Relaxed point defects in Ag2ZnSiS4 (Pc)

Each is one defect in a periodic cell, named by the atoms that it adds and removes. Nearby atoms may have rearranged, and its site needn't be the most stable one. Unless it was free, the lattice is the bulk crystal's, which may come from another functional.

One S vacancy (Ag16S31Si8Zn8, charge +2), loosely relaxed in r2SCAN:
63
Lattice="-6.3658 6.5518 7.9215 6.3658 6.5518 -7.9215 -6.4869 6.5518 -7.9199" pbc="T T T"
S -2.171 14.339 -12.134
S 0.526 8.726 -10.139
Ag 3.014 8.701 -9.959
Ag -3.455 8.653 -9.895
Zn -0.187 10.92 -9.901
Ag -3.257 15.152 -9.904
S -2.484 11.036 -9.732
S 1.017 11.781 -8.126
S -5.385 18.316 -8.098
S -5.424 11.884 -8.032
Si -3.293 11.893 -7.954
Ag -0.024 7.296 -7.917
S -2.558 7.351 -7.905
S 3.77 7.387 -7.91
Ag -6.57 7.497 -7.771
S -2.59 13.918 -7.832
S -2.657 10.848 -6.195
Zn -3.153 8.569 -6.04
Zn 3.074 8.587 -6.046
Ag -6.653 11.027 -6.001
Ag -0.139 10.984 -5.978
Zn -3.324 15.174 -5.995
S 0.768 8.575 -5.832
S -5.518 8.68 -5.752
S -5.669 15.322 -5.797
Ag -6.509 17.819 -5.83
Si -6.633 7.2 -4.812
S -2.139 7.856 -4.081
Si -6.466 14.384 -4.061
S -2.167 14.45 -4.101
S -8.592 14.46 -4.063
Ag -3.089 5.487 -4.021
Ag 3.133 5.516 -3.997
Si -0.002 7.74 -4.029
Ag -3.247 12.141 -4.042
S -5.785 12.349 -3.996
S 0.641 5.716 -3.857
S 0.643 12.319 -3.948
S -5.629 5.75 -3.726
S 0.723 8.821 -2.319
S 0.545 2.193 -2.1
Zn 0.019 11.074 -2.118
Zn -0.018 4.476 -1.977
Zn -6.596 11.825 -1.957
S -2.324 11.111 -1.879
S -2.355 4.497 -1.788
Ag -2.566 8.665 -1.758
S -8.74 11.036 -1.838
Ag -0.018 7.688 -0.109
S -5.275 11.526 -0.145
Si -9.624 11.885 -0.076
Si -3.16 11.885 -0.079
Si -3.22 5.304 -0.029
S -2.562 7.316 0.216
Ag -6.552 7.197 0.674
S -9.008 10.853 1.68
S -2.501 10.88 1.691
S -2.638 4.272 1.75
Zn -3.233 8.642 1.989
Ag -6.569 11.127 2.013
S -5.539 8.758 2.293
Ag -3.193 5.586 3.929
Si -6.402 7.799 3.99

One S vacancy (Ag16S31Si8Zn8, charge -2), loosely relaxed in r2SCAN:
63
Lattice="-6.3658 6.5518 7.9215 6.3658 6.5518 -7.9215 -6.4869 6.5518 -7.9199" pbc="T T T"
Ag -2.532 13.354 -11.971
S 0.908 12.052 -11.746
Ag -3.493 15.665 -10.973
S 0.547 8.675 -10.123
Zn -0.052 10.966 -9.964
Ag -3.342 8.788 -9.938
Ag 3.078 8.608 -9.806
S -2.407 11.156 -9.803
S 1.052 11.78 -8.058
Ag -0.153 7.392 -7.961
S -5.372 11.753 -8.036
Si -3.227 11.931 -7.991
S -2.673 13.981 -7.962
Ag -6.448 14.08 -7.965
S -5.424 18.292 -8.038
S -2.686 7.354 -7.881
S 3.715 7.408 -7.673
S -2.665 10.854 -6.219
Zn -3.332 8.559 -5.967
Ag -6.572 10.766 -5.999
Zn -3.267 15.099 -6.043
S 0.534 8.645 -5.858
Ag -0.169 11.113 -5.924
Ag -6.591 17.578 -5.836
S -5.623 8.428 -5.668
S -5.611 15.124 -5.735
Zn 2.907 8.58 -5.557
S -2.229 7.821 -4.052
S -8.588 14.354 -4.091
S -2.157 14.45 -4.08
Ag -2.98 5.397 -4.014
Si -0.098 7.764 -4.028
Ag -3.267 12.118 -4.008
Si -6.45 14.235 -3.99
S 0.761 5.81 -3.884
Si -6.531 7.412 -3.916
S -5.821 12.19 -3.933
S 0.642 12.306 -3.856
S 0.547 8.806 -2.253
S 0.605 2.247 -2.198
S -5.803 8.667 -2.217
Zn 0.037 4.564 -2.072
Zn -6.408 10.898 -2.061
Zn -0.072 11.045 -2.022
Ag -3.323 8.694 -1.931
S -8.764 11.002 -1.792
S -2.391 11.107 -1.776
S -2.291 4.458 -1.742
S -5.335 11.702 -0.143
Si -9.657 11.86 -0.06
Ag -0.099 0.983 0.046
Si -3.177 5.344 -0.015
Ag -6.496 7.535 -0.006
Si -3.208 11.926 0.026
S -2.521 7.387 0.1
S -2.595 4.246 1.711
S -8.954 10.801 1.657
S -2.603 10.936 1.823
Zn -3.19 8.666 1.944
Ag -6.461 11.073 2.075
S -5.55 8.616 2.178
Ag -3.169 5.427 3.899
Si -6.383 7.784 3.951

One S vacancy (Ag16S31Si8Zn8, charge +1, atomic moments summing to 0.6 μB), loosely relaxed in r2SCAN:
63
Lattice="-6.3658 6.5518 7.9215 6.3658 6.5518 -7.9215 -6.4869 6.5518 -7.9199" pbc="T T T"
S -2.144 14.428 -12.086
S 0.502 8.744 -10.135
Ag 2.994 8.714 -9.951
Zn -0.179 10.987 -9.983
Ag -3.43 8.656 -9.883
Ag -3.26 15.148 -9.91
S -2.488 11.045 -9.739
S 1.019 11.719 -8.11
S -5.373 18.335 -8.1
S -5.418 11.89 -8.031
Si -3.285 11.895 -7.959
Ag -0.014 7.302 -7.914
S -2.546 7.354 -7.889
S 3.748 7.392 -7.904
Ag -6.538 7.569 -7.769
S -2.584 13.921 -7.833
S -2.642 10.847 -6.207
Zn -3.223 8.568 -6.033
Zn 3.099 8.552 -5.982
Ag -6.636 10.972 -6.007
Ag -0.133 10.969 -5.956
Zn -3.304 15.176 -5.999
S 0.781 8.572 -5.823
S -5.645 15.279 -5.797
Ag -6.508 17.725 -5.827
S -5.494 8.72 -5.649
Si -6.718 7.075 -5.023
S -2.13 7.839 -4.099
Ag -3.25 12.121 -4.053
Si -6.461 14.381 -4.052
S -2.172 14.445 -4.09
S -8.592 14.455 -4.068
Ag -3.167 5.494 -4.015
Ag 3.184 5.616 -4.006
Si 0 7.738 -4.027
S -5.79 12.347 -3.99
S 0.664 5.719 -3.853
S 0.644 12.322 -3.94
S -5.633 5.844 -3.65
S 0.712 8.821 -2.309
S 0.562 2.204 -2.12
Zn 0.028 11.08 -2.1
Zn -0.011 4.484 -1.978
Zn -6.6 11.824 -1.955
S -2.321 11.111 -1.871
S -2.346 4.503 -1.787
Ag -2.57 8.655 -1.785
S -8.738 11.042 -1.84
Ag -0.034 7.677 -0.103
S -5.284 11.521 -0.148
Si -9.621 11.892 -0.08
Si -3.166 11.891 -0.072
Si -3.224 5.295 -0.024
S -2.581 7.318 0.206
Ag -6.544 7.153 0.655
S -2.625 4.265 1.745
S -9.003 10.859 1.68
S -2.543 10.866 1.695
Zn -3.246 8.64 1.985
Ag -6.564 11.135 2.021
S -5.556 8.741 2.276
Ag -3.186 5.573 3.91
Si -6.405 7.8 3.989

One S vacancy (Ag16S31Si8Zn8, charge -1, atomic moments summing to 0.6 μB), relaxed in r2SCAN:
63
Lattice="-6.3658 6.5518 7.9215 6.3658 6.5518 -7.9215 -6.4869 6.5518 -7.9199" pbc="T T T"
Ag -2.534 13.18 -11.9
S 0.76 12.137 -11.765
Ag -3.406 15.545 -10.92
S 0.539 8.704 -10.121
Ag -3.344 8.804 -9.949
Zn -0.07 10.978 -9.943
Ag 3.067 8.61 -9.817
S -2.426 11.198 -9.849
S -5.423 18.298 -8.054
S -5.387 11.775 -8.047
S 1.043 11.78 -8.048
Si -3.249 11.952 -8.013
S -2.68 13.996 -7.963
S -2.68 7.364 -7.889
Ag -0.142 7.437 -7.93
S 3.747 7.389 -7.695
S -2.659 10.846 -6.264
Zn -3.33 8.563 -5.978
Ag -6.565 10.869 -5.977
Zn -3.266 15.11 -6.034
Ag -0.17 11.068 -5.93
Ag -6.591 17.555 -5.886
S 0.663 8.63 -5.821
S -5.656 8.492 -5.69
S -5.611 15.136 -5.737
Zn 3.028 8.486 -5.636
S -2.193 7.834 -4.067
S -8.589 14.342 -4.08
S -2.162 14.434 -4.079
Ag -3.088 5.437 -3.985
Si -0.06 7.753 -4.019
Ag -3.24 12.091 -4.022
Si -6.452 14.257 -3.989
S 0.781 5.794 -3.88
Si -6.546 7.543 -3.936
S -5.793 12.22 -3.92
S 0.638 12.297 -3.872
S 0.617 8.802 -2.261
S 0.605 2.24 -2.204
S -5.845 8.694 -2.212
Zn 0.028 4.543 -2.071
Zn -6.409 10.956 -2.057
Zn -0.067 11.037 -2.039
Ag -3.338 8.651 -1.935
S -2.313 4.46 -1.752
S -8.762 10.994 -1.792
S -2.392 11.072 -1.768
S -5.338 11.719 -0.133
Si -9.659 11.866 -0.058
Ag -0.072 0.98 0.015
Si -3.19 5.313 -0.001
Ag -6.506 7.528 0.026
Ag 0.018 7.549 -0.043
Si -3.208 11.9 0.032
S -2.532 7.355 0.117
S -2.589 4.213 1.739
S -8.98 10.832 1.687
S -2.61 10.924 1.837
Zn -3.197 8.642 1.961
Ag -6.484 11.07 2.074
S -5.553 8.623 2.176
Ag -3.177 5.416 3.919
Si -6.387 7.777 3.942

One Ag vacancy (Ag15S32Si8Zn8, charge -1), relaxed in r2SCAN:
63
Lattice="-6.3658 6.5518 7.9215 6.3658 6.5518 -7.9215 -6.4869 6.5518 -7.9199" pbc="T T T"
S -2.19 14.423 -12.007
Ag -3.291 12.111 -11.877
S 0.574 12.267 -11.807
S 0.573 8.762 -10.156
Zn -0.074 11.022 -9.964
Ag -3.429 8.607 -9.91
Ag 3.092 8.586 -9.859
Ag -3.388 15.21 -9.925
S -2.416 11.011 -9.714
S -5.396 11.788 -8.079
S 1.048 11.771 -8.067
S -5.409 18.524 -8.07
Si -3.265 11.881 -7.963
Ag -0.062 7.543 -7.903
S -2.616 13.917 -7.868
S 3.979 7.349 -7.85
S -2.58 7.386 -7.85
S -2.652 10.854 -6.19
Zn -3.328 8.583 -5.995
Zn 3.227 8.556 -6.041
Ag -6.535 10.919 -5.967
Ag -0.147 10.985 -5.966
Zn -3.266 15.17 -6.009
Ag -6.535 17.595 -6.023
S -5.636 8.54 -5.801
S 0.868 8.616 -5.753
S -5.604 15.181 -5.763
S -2.132 7.859 -4.114
S -8.571 14.422 -4.11
S -2.144 14.427 -4.125
Ag -3.255 5.549 -3.968
Si -6.414 7.767 -4.012
Si 0 7.774 -3.999
Ag -3.239 12.109 -3.952
Si -6.439 14.305 -4.008
S 0.65 5.737 -3.891
S -5.791 12.267 -3.914
S 0.63 12.287 -3.927
S 0.58 2.187 -2.216
S -5.821 8.776 -2.208
S 0.601 8.823 -2.23
Zn -0.001 4.43 -2.065
Ag -3.312 8.663 -2.013
Zn -6.448 11.047 -2.031
Zn 0.003 11.124 -1.995
S -2.35 4.473 -1.806
S -2.345 11.041 -1.79
S -8.79 11.051 -1.796
S -5.308 11.799 -0.148
Si -3.183 5.33 -0.045
Ag -6.442 7.529 -0.014
Ag 0.005 7.556 -0.016
Si -9.67 11.922 -0.049
Si -3.168 11.945 -0.035
S -2.538 7.368 0.053
S -2.567 4.306 1.727
S -9.01 10.878 1.713
S -2.566 10.877 1.732
Zn -3.203 8.626 1.904
Ag -6.502 11.021 1.963
S -5.545 8.613 2.123
Si -6.367 7.786 3.917
Ag -3.198 5.552 3.95

One Zn vacancy (Ag16S32Si8Zn7, charge -2), relaxed in r2SCAN:
63
Lattice="-6.3658 6.5518 7.9215 6.3658 6.5518 -7.9215 -6.4869 6.5518 -7.9199" pbc="T T T"
S -2.219 14.372 -12.01
Ag -3.314 12.068 -11.852
S 0.57 12.277 -11.796
S 0.534 8.765 -10.106
Zn -0.102 11.045 -9.955
Ag 3.043 8.667 -9.905
Ag -3.392 15.211 -9.939
Ag -3.344 8.571 -9.785
S -2.427 11.035 -9.7
S -5.39 11.85 -8.057
S -5.374 18.32 -8.116
S 1.041 11.785 -8.049
S 3.858 7.381 -7.861
Si -3.231 11.899 -7.899
S -2.606 13.959 -7.882
Ag -0.198 7.512 -7.797
S -2.681 7.376 -7.718
Ag -6.425 7.546 -7.744
S -2.689 10.793 -6.234
Zn 3.179 8.603 -5.978
Ag -6.512 10.866 -5.984
Ag -0.232 10.957 -5.988
Zn -3.236 15.175 -6.015
Ag -6.526 17.602 -5.975
S -5.474 8.603 -5.675
S 0.878 8.611 -5.718
S -5.59 15.183 -5.729
S -2.103 7.956 -4.276
Ag -3.225 12.04 -4.106
S -2.143 14.414 -4.093
S -8.573 14.459 -4.081
Ag -3.239 5.736 -3.982
Si -6.437 7.786 -4.041
Si -0.068 7.752 -3.977
Si -6.436 14.314 -3.976
S 0.646 5.717 -3.879
Ag -9.666 12.127 -3.95
S -5.792 12.284 -3.918
S 0.638 12.277 -3.931
S 0.612 2.214 -2.195
Ag -3.274 8.571 -2.167
S -5.814 8.766 -2.212
S 0.612 8.781 -2.211
Zn -6.427 11.025 -2.061
Zn -0.034 11.036 -2.067
Zn -0.002 4.491 -2.013
S -2.36 4.514 -1.811
S -8.762 11.018 -1.814
S -2.375 11.043 -1.824
S -5.321 11.812 -0.16
Si -3.189 11.908 -0.063
Si -9.589 11.952 -0.064
Si -3.194 5.351 -0.039
S -2.573 7.4 0.045
Ag -6.433 7.556 0.002
Ag -0.026 7.589 0.014
S -2.555 4.334 1.732
S -9.016 10.868 1.719
S -2.559 10.879 1.711
Zn -3.2 8.619 1.925
Ag -6.525 11.047 1.958
S -5.539 8.637 2.185
Si -6.376 7.765 3.947

One Zn vacancy (Ag16S32Si8Zn7, charge -1, atomic moments summing to 0.8 μB), relaxed in r2SCAN:
63
Lattice="-6.3658 6.5518 7.9215 6.3658 6.5518 -7.9215 -6.4869 6.5518 -7.9199" pbc="T T T"
S -2.204 14.393 -12.02
Ag -3.308 12.1 -11.842
S 0.574 12.271 -11.799
S 0.526 8.75 -10.11
Ag 3.036 8.674 -9.918
Zn -0.086 11.035 -9.949
Ag -3.388 15.216 -9.946
Ag -3.368 8.589 -9.83
S -2.418 11.033 -9.69
S -5.386 11.852 -8.064
S -5.384 18.335 -8.105
S 1.044 11.774 -8.042
S 3.841 7.38 -7.875
Si -3.236 11.925 -7.911
S -2.602 13.984 -7.887
S -2.641 7.377 -7.787
Ag -0.169 7.503 -7.768
Ag -6.473 7.536 -7.703
S -2.683 10.836 -6.228
Zn 3.184 8.606 -5.99
Ag -6.502 10.847 -5.995
Ag -0.235 10.962 -5.96
Zn -3.25 15.191 -6.004
Ag -6.538 17.601 -5.963
S -5.444 8.593 -5.679
S 0.877 8.623 -5.725
S -5.599 15.181 -5.735
S -2.098 7.959 -4.295
Ag -3.246 12.083 -4.09
S -8.581 14.428 -4.087
S -2.144 14.421 -4.097
Si -0.058 7.747 -3.984
Si -6.424 7.781 -4.042
Si -6.439 14.304 -3.983
S 0.651 5.713 -3.886
Ag -3.247 5.764 -3.914
S -5.801 12.266 -3.927
S 0.637 12.274 -3.931
S 0.604 2.208 -2.194
Ag -3.268 8.541 -2.165
S -5.805 8.763 -2.217
S 0.609 8.788 -2.22
Zn -6.417 11.014 -2.057
Zn -0.045 11.043 -2.062
Zn -0.004 4.486 -2.017
S -2.358 4.503 -1.808
S -8.766 11.029 -1.8
S -2.38 11.026 -1.827
S -5.322 11.803 -0.159
Si -3.189 11.9 -0.064
Si -3.191 5.345 -0.038
S -2.565 7.396 0.041
Ag -6.429 7.542 0.004
Ag -0.027 7.587 0.01
Si -9.608 11.925 -0.04
S -2.544 4.327 1.729
S -9.019 10.894 1.747
S -2.562 10.883 1.719
Zn -3.2 8.625 1.921
Ag -6.523 11.041 1.961
S -5.539 8.634 2.179
Si -6.376 7.765 3.939
Ag -3.186 5.548 3.963

One Si vacancy (Ag16S32Si7Zn8, charge -4), relaxed in r2SCAN:
63
Lattice="-6.3658 6.5518 7.9215 6.3658 6.5518 -7.9215 -6.4869 6.5518 -7.9199" pbc="T T T"
S -2.11 14.468 -12.102
S 0.53 12.297 -11.798
Ag -3.351 12.453 -11.591
Ag -3.412 15.156 -10.163
S 0.562 8.695 -10.132
Zn 0.064 11.014 -10.123
Ag 3.076 8.632 -9.933
Ag -3.376 8.667 -9.935
S -2.378 11.01 -9.679
S 1.05 11.789 -8.085
S -5.389 18.305 -8.051
S -5.371 11.826 -8.045
Si -3.23 11.924 -7.97
S -2.573 7.342 -7.913
S 3.82 7.397 -7.85
Ag -0.078 7.585 -7.9
S -2.607 13.963 -7.91
Ag -6.501 14.103 -7.898
Ag -6.481 7.596 -7.777
S -2.585 10.918 -6.2
Zn -3.405 8.665 -6.142
Zn -3.247 15.181 -6.054
Ag -6.556 10.721 -5.98
Ag -0.098 11.095 -5.969
S -5.535 8.528 -5.754
Zn 3.089 8.498 -5.827
S 0.751 8.652 -5.752
Ag -6.538 17.626 -5.828
S -5.576 15.133 -5.744
S -2.188 7.845 -4.187
S -8.553 14.416 -4.132
S -2.127 14.397 -4.139
Si -0.095 7.753 -4.012
Ag -9.596 12.047 -3.96
Ag -3.33 12.069 -3.988
Si -6.413 14.246 -3.996
S 0.605 5.716 -3.909
S -5.857 12.21 -3.898
S 0.679 12.293 -3.87
Ag -3.438 5.62 -3.752
S 0.595 2.219 -2.209
S -5.854 8.766 -2.213
S 0.552 8.776 -2.234
Ag -3.447 8.704 -2.124
Zn 0.009 4.506 -2.008
Zn -0.022 11.053 -2.016
Zn -6.362 10.869 -1.95
S -2.313 4.47 -1.751
S -8.77 11.002 -1.786
S -2.35 11.071 -1.817
Ag -6.368 7.713 -0.083
Si -9.621 11.87 -0.066
S -5.297 11.889 -0.115
Si -3.2 5.346 -0.006
S -2.538 7.385 0.005
Si -3.171 11.922 -0.032
S -2.59 4.307 1.73
S -8.995 10.888 1.734
S -2.553 10.887 1.718
Zn -3.136 8.644 1.855
Ag -6.49 10.968 1.918
S -5.495 8.592 2.181
Si -6.358 7.768 3.931

One Si vacancy (Ag16S32Si7Zn8, charge -3, atomic moments summing to 0.7 μB), relaxed in r2SCAN:
63
Lattice="-6.3658 6.5518 7.9215 6.3658 6.5518 -7.9215 -6.4869 6.5518 -7.9199" pbc="T T T"
S -2.033 14.435 -12.077
S 0.542 12.267 -11.815
Ag -3.377 12.479 -11.584
Ag -3.385 15.142 -10.175
S 0.552 8.742 -10.146
Zn -0.016 11.065 -10.058
Ag 3.067 8.625 -9.902
Ag -3.388 8.652 -9.928
S -2.402 11.017 -9.681
S 1.047 11.788 -8.065
S -5.392 18.331 -8.053
S -5.38 11.83 -8.05
Si -3.24 11.928 -7.956
S -2.542 7.338 -7.924
Ag -0.028 7.574 -7.907
S -2.626 13.969 -7.899
S 3.823 7.379 -7.84
Ag -6.467 7.621 -7.769
Zn -3.39 8.66 -6.167
S -2.591 10.915 -6.196
Ag -6.528 10.72 -5.998
Ag -0.103 11.045 -5.962
Zn -3.246 15.19 -6.033
Ag -6.55 17.574 -5.853
Zn 3.157 8.506 -5.812
S 0.81 8.634 -5.753
S -5.517 8.519 -5.723
S -5.587 15.144 -5.745
S -2.152 7.879 -4.207
S -8.567 14.421 -4.129
S -2.142 14.407 -4.122
Si -0.06 7.759 -4.014
Ag -9.622 12.066 -3.97
Ag -3.32 12.084 -3.984
Si -6.43 14.26 -3.992
S 0.605 5.713 -3.907
S -5.854 12.218 -3.916
S 0.663 12.292 -3.881
Ag -3.407 5.699 -3.785
S 0.59 2.222 -2.21
S -5.817 8.72 -2.169
S 0.576 8.782 -2.233
Ag -3.399 8.667 -2.135
Zn -0.007 4.498 -2.011
Zn -6.405 10.854 -2.024
Zn -0.021 11.056 -2.02
S -2.34 4.481 -1.775
S -8.789 10.991 -1.796
S -2.352 11.053 -1.817
S -5.314 11.838 -0.172
Si -9.622 11.877 -0.063
Si -3.197 5.342 -0.01
S -2.551 7.389 0.021
Ag -0.018 7.561 0.008
Ag -6.413 7.659 -0.049
Si -3.181 11.907 -0.038
S -2.571 4.309 1.732
S -9.007 10.902 1.747
S -2.576 10.894 1.734
Zn -3.175 8.647 1.871
Ag -6.492 11.002 1.909
S -5.526 8.608 2.178
Si -6.373 7.768 3.932

One interstitial S atom (Ag16S33Si8Zn8, charge -2), loosely relaxed in r2SCAN:
65
Lattice="-6.3658 6.5518 7.9215 6.3658 6.5518 -7.9215 -6.4869 6.5518 -7.9199" pbc="T T T"
S -2.072 14.609 -12.119
S 0.492 8.917 -10.127
Zn -0.159 11.209 -9.971
S -2.46 11.288 -10.025
Ag -3.443 15.052 -10.008
Ag -3.238 8.859 -9.897
Ag 2.975 8.766 -9.805
S -5.294 11.703 -8.243
S -5.451 18.332 -8.081
S -2.624 7.205 -7.975
S 1.117 11.697 -8.023
S -2.475 13.906 -8.02
S 3.875 7.386 -7.861
Ag -6.412 7.605 -7.86
Si -3.108 11.792 -7.892
Ag -0.08 7.715 -7.85
Ag -6.477 13.786 -7.574
S -1.789 10.142 -7.302
Zn -3.085 8.629 -6.135
Zn 3.181 8.7 -6.055
Ag -6.353 11.184 -5.909
Zn -3.379 14.368 -5.932
Ag -6.514 17.59 -5.909
S -5.428 8.729 -5.773
S 0.891 8.779 -5.705
S -3.568 12.052 -5.693
S -5.605 15.18 -5.652
Ag -1.063 11.523 -5.371
Ag -3.134 5.497 -4.22
S -2.116 7.885 -4.169
Ag 3.137 5.847 -4.125
S -8.642 14.391 -4.09
S 0.627 5.751 -4.043
Si 0.025 7.8 -4.046
Si -6.318 7.854 -4.036
S -2.037 14.83 -4.023
S -5.681 5.823 -3.918
S 0.639 12.315 -3.881
Si -6.52 14.362 -3.904
S -5.927 12.352 -3.637
Ag -3.379 12.677 -3.186
S 0.708 2.266 -2.171
Zn 0.019 4.524 -2.159
S 0.561 8.703 -2.186
S -5.779 8.787 -2.188
Ag -3.295 8.626 -2.071
Zn 0.018 10.976 -2.05
S -2.322 4.586 -1.885
S -8.882 10.923 -1.875
Zn -6.554 10.98 -1.878
S -2.331 11.001 -1.698
Si -3.159 5.406 -0.105
Si -9.665 11.767 -0.077
S -5.325 11.883 -0.084
S -2.501 7.446 0.049
Si -3.191 11.907 0.021
Ag -6.392 7.329 0.257
S -2.407 4.364 1.618
S -9.1 10.66 1.61
S -2.543 10.914 1.785
Zn -3.186 8.65 1.934
Ag -6.672 11.007 1.888
S -5.497 8.672 2.222
Ag -3.16 5.453 3.824
Si -6.337 7.834 4.005

One interstitial S atom (Ag16S33Si8Zn8, charge -1, atomic moments summing to 0.7 μB), loosely relaxed in r2SCAN:
65
Lattice="-6.3658 6.5518 7.9215 6.3658 6.5518 -7.9215 -6.4869 6.5518 -7.9199" pbc="T T T"
S -2.117 14.57 -12.08
S 0.483 8.906 -10.13
Zn -0.164 11.201 -9.98
S -2.49 11.276 -10.044
Ag -3.442 15.103 -9.956
Ag -3.226 8.828 -9.903
Ag 2.966 8.792 -9.768
S -5.295 11.712 -8.187
S -5.441 18.359 -8.075
S -2.622 7.224 -7.971
S 1.098 11.705 -8.022
Si -3.127 11.807 -7.952
S -2.499 13.899 -7.99
Ag -6.448 7.612 -7.888
S 3.849 7.413 -7.829
Ag -0.067 7.697 -7.843
Ag -6.476 13.884 -7.662
S -1.867 10.127 -7.321
Zn -3.17 8.529 -6.109
Zn 3.174 8.728 -6.013
Ag -6.338 11.219 -5.911
Zn -3.326 14.246 -5.861
Ag -6.483 17.535 -5.928
S -5.489 8.722 -5.774
S 0.857 8.81 -5.699
S -5.526 15.127 -5.665
S -3.362 11.862 -5.615
Ag -0.795 11.323 -5.545
Ag -3.144 5.527 -4.218
Ag 3.119 5.787 -4.175
S -2.135 7.923 -4.139
S -8.618 14.399 -4.104
S 0.609 5.773 -4.018
Si -6.359 7.836 -4.028
Si 0.003 7.818 -4.023
S -2.044 14.849 -4.014
S -5.707 5.807 -3.922
S 0.611 12.334 -3.865
Si -6.499 14.356 -3.928
S -5.902 12.335 -3.676
Ag -3.41 12.747 -3.167
S 0.718 2.277 -2.185
S 0.555 8.732 -2.172
S -5.801 8.782 -2.187
Zn 0.012 4.529 -2.135
Ag -3.319 8.674 -2.042
Zn -0.005 11 -2.019
S -2.326 4.601 -1.871
S -8.872 10.95 -1.881
Zn -6.546 10.98 -1.888
S -2.347 11.043 -1.715
Si -3.166 5.414 -0.09
Si -9.654 11.773 -0.073
S -5.327 11.894 -0.09
S -2.506 7.452 0.036
Si -3.191 11.928 0.025
Ag -6.383 7.384 0.17
S -2.421 4.385 1.645
S -9.085 10.689 1.619
S -2.526 10.895 1.762
Zn -3.185 8.643 1.924
Ag -6.647 11.011 1.888
S -5.5 8.668 2.195
Ag -3.184 5.481 3.838
Si -6.34 7.857 3.985

One interstitial Ag atom (Ag17S32Si8Zn8, charge +1), relaxed in r2SCAN:
65
Lattice="-6.3658 6.5518 7.9215 6.3658 6.5518 -7.9215 -6.4869 6.5518 -7.9199" pbc="T T T"
S -2.19 14.427 -11.989
S 0.62 12.297 -11.863
S 0.512 8.81 -10.14
Zn -0.085 11.084 -10.035
Ag -3.317 8.691 -9.896
S -2.438 11.105 -9.869
Ag -3.389 15.214 -9.904
Ag 2.987 8.696 -9.792
S -5.431 11.857 -8.09
Si -3.312 11.871 -8.097
S 1.038 11.882 -8.14
S -5.371 18.342 -8.077
S -2.582 7.347 -7.872
S 3.868 7.356 -7.853
Ag -0.041 7.565 -7.916
S -2.615 13.897 -7.857
Ag -6.456 7.527 -7.829
Ag -0.243 10.328 -6.716
S -2.706 10.707 -6.409
Zn -3.325 8.415 -5.979
Zn 3.272 8.597 -5.994
Ag -6.531 11.052 -5.959
Zn -3.327 15.194 -6.043
Ag -6.555 17.587 -5.98
S 0.942 8.48 -5.707
S -5.607 8.661 -5.709
S -5.625 15.189 -5.74
Ag -1.42 12.466 -5.366
Ag 3.118 5.599 -4.069
S -2.13 7.919 -4.08
S -8.585 14.37 -4.082
S -2.09 14.641 -4.066
Ag -3.211 5.592 -4.007
Si -0.009 7.73 -3.957
Si -6.432 7.765 -3.959
Si -6.461 14.315 -3.986
S 0.604 5.696 -3.88
S -5.78 12.289 -3.877
S 0.653 12.343 -3.886
Ag -3.399 12.615 -3.292
S -5.843 8.751 -2.157
S 0.609 8.791 -2.211
S 0.658 2.276 -2.107
Zn -0.054 4.505 -2.021
Ag -3.364 8.642 -1.996
Zn -6.441 11.011 -2.021
Zn 0.013 11.057 -2.046
S -2.379 4.499 -1.82
S -8.777 11.029 -1.841
S -2.324 10.991 -1.742
Si -3.188 5.361 -0.056
S -5.308 11.804 -0.141
Si -9.608 11.876 -0.082
Ag -0.029 7.613 0.01
Si -3.178 11.877 -0.001
S -2.546 7.39 0.056
Ag -6.476 7.556 0.201
S -2.556 4.315 1.698
S -8.996 10.867 1.699
S -2.558 10.859 1.76
Zn -3.163 8.596 1.937
Ag -6.508 11.038 1.938
S -5.483 8.693 2.249
Ag -3.181 5.49 3.896
Si -6.288 7.859 4.033

One interstitial Zn atom (Ag16S32Si8Zn9, charge +2), loosely relaxed in r2SCAN:
65
Lattice="-6.3658 6.5518 7.9215 6.3658 6.5518 -7.9215 -6.4869 6.5518 -7.9199" pbc="T T T"
S -2.195 14.408 -12.035
S 0.635 12.257 -11.89
S 0.534 8.766 -10.182
Zn -0.116 11.017 -10.122
S -2.447 11.061 -9.97
Ag -3.338 8.64 -9.919
Ag 3.025 8.654 -9.882
Ag -3.378 15.138 -9.92
Si -3.225 11.847 -8.175
S 0.996 11.708 -8.11
S -5.342 11.773 -8.086
S -5.383 18.32 -8.076
Ag -0.014 7.502 -8.003
S -2.566 7.289 -7.91
S 3.847 7.301 -7.909
Ag -6.477 7.513 -7.879
S -2.582 13.86 -7.874
Zn -0.128 10.327 -6.69
S -2.441 10.567 -6.58
Zn 3.294 8.541 -6.061
Zn -3.33 15.161 -6.057
Zn -3.337 8.298 -6.012
Ag -6.512 11.008 -5.974
Ag -6.547 17.509 -5.988
S 0.885 8.54 -5.775
S -5.634 15.107 -5.784
S -5.594 8.621 -5.743
Ag -1.401 12.228 -5.246
Ag 3.107 5.6 -4.147
S -2.162 7.933 -4.084
S -8.59 14.325 -4.101
S -2.093 14.497 -4.124
Ag -3.197 5.577 -4.01
Si -6.434 7.722 -3.994
Si -0.056 7.731 -3.973
Si -6.468 14.256 -4.018
S 0.595 5.712 -3.941
S -5.804 12.226 -3.885
S 0.685 12.286 -3.882
Ag -3.448 12.522 -3.27
S 0.638 2.258 -2.154
S -5.873 8.673 -2.169
S 0.618 8.756 -2.241
Zn -0.018 4.508 -2.047
Ag -3.411 8.584 -1.975
Zn -6.46 10.933 -2.032
Zn 0.001 11.015 -2.028
S -2.365 4.457 -1.834
S -2.329 10.915 -1.753
S -8.791 10.959 -1.846
S -5.318 11.737 -0.157
Si -3.168 5.274 -0.05
Si -9.619 11.822 -0.094
S -2.584 7.311 0.047
Ag -0.043 7.503 -0.032
Si -3.186 11.814 -0.021
Ag -6.459 7.437 0.214
S -2.545 4.254 1.701
S -9.006 10.827 1.698
S -2.549 10.811 1.739
Zn -3.167 8.559 1.926
Ag -6.523 10.97 1.918
S -5.489 8.632 2.213
Ag -3.137 5.435 3.893
Si -6.285 7.804 4
